Relaxed crystal structures

NiPt6Al2 (Fmmm), relaxed in r2SCAN:
{"group": "Fmmm", "cell": {"a": 3.917, "b": 11.124, "c": 11.762}, "sites": [["Ni", "4a", 0, 0, 0], ["Pt", "8h", 0, 0.3414, 0], ["Pt", "16m", 0, 0.1525, 0.1682], ["Al", "8i", 0, 0, 0.3422]]}

Ni3Pt4Al (P4/mmm), relaxed in r2SCAN:
{"group": "P4/mmm", "cell": {"a": 3.875, "c": 7.1}, "sites": [["Al", "1a", 0, 0, 0], ["Ni", "1c", 0.5, 0.5, 0], ["Ni", "1b", 0, 0, 0.5], ["Ni", "1d", 0.5, 0.5, 0.5], ["Pt", "4i", 0, 0.5, 0.2504]]}

NiPt6Al (P4/mmm), relaxed in r2SCAN:
{"group": "P4/mmm", "cell": {"a": 3.896, "c": 7.612}, "sites": [["Al", "1a", 0, 0, 0], ["Ni", "1c", 0.5, 0.5, 0], ["Pt", "1b", 0, 0, 0.5], ["Pt", "1d", 0.5, 0.5, 0.5], ["Pt", "4i", 0, 0.5, 0.2285]]}

Pt7Al (P4/mbm), relaxed in r2SCAN:
{"group": "P4/mbm", "cell": {"a": 5.516, "c": 15.822}, "sites": [["Pt", "4g", 0.1868, 0.6868, 0], ["Al", "4f", 0, 0.5, 0.1324], ["Pt", "4e", 0, 0, 0.1197], ["Pt", "8k", 0.2521, 0.7521, 0.2437], ["Pt", "4e", 0, 0, 0.3701], ["Pt", "4f", 0, 0.5, 0.3767], ["Pt", "4h", 0.2509, 0.7509, 0.5]]}

Pt9Al (P-1), relaxed in r2SCAN:
{"group": "P-1", "cell": {"a": 4.816, "b": 5.525, "c": 6.218, "alpha": 76.76, "beta": 75.35, "gamma": 73.19}, "sites": [["Al", "1a", 0, 0, 0], ["Pt", "1c", 0, 0.5, 0], ["Pt", "2i", 0.3934, 0.101, 0.1989], ["Pt", "2i", 0.7989, 0.1992, 0.397], ["Pt", "2i", 0.2038, 0.2969, 0.6063], ["Pt", "2i", 0.6131, 0.3906, 0.8058]]}

Pt8Al (C2/m), relaxed in r2SCAN:
{"group": "C2/m", "cell": {"a": 11.716, "b": 3.909, "c": 6.236, "beta": 108.43}, "sites": [["Al", "2a", 0, 0, 0], ["Pt", "4i", 0.6583, 0, 0.0038], ["Pt", "4i", 0.5545, 0, 0.3344], ["Pt", "4i", 0.221, 0, 0.3292], ["Pt", "4i", 0.8884, 0, 0.3192]]}

Pt8Al (Cmmm), relaxed in r2SCAN:
{"group": "Cmmm", "cell": {"a": 3.923, "b": 35.392, "c": 3.902}, "sites": [["Pt", "2a", 0, 0, 0], ["Pt", "2c", 0.5, 0, 0.5], ["Pt", "4i", 0, 0.4429, 0], ["Pt", "4j", 0, 0.0574, 0.5], ["Al", "4i", 0, 0.1106, 0], ["Pt", "4j", 0, 0.3891, 0.5], ["Pt", "4i", 0, 0.3353, 0], ["Pt", "4j", 0, 0.1639, 0.5], ["Pt", "4i", 0, 0.2228, 0], ["Pt", "4j", 0, 0.2797, 0.5]]}
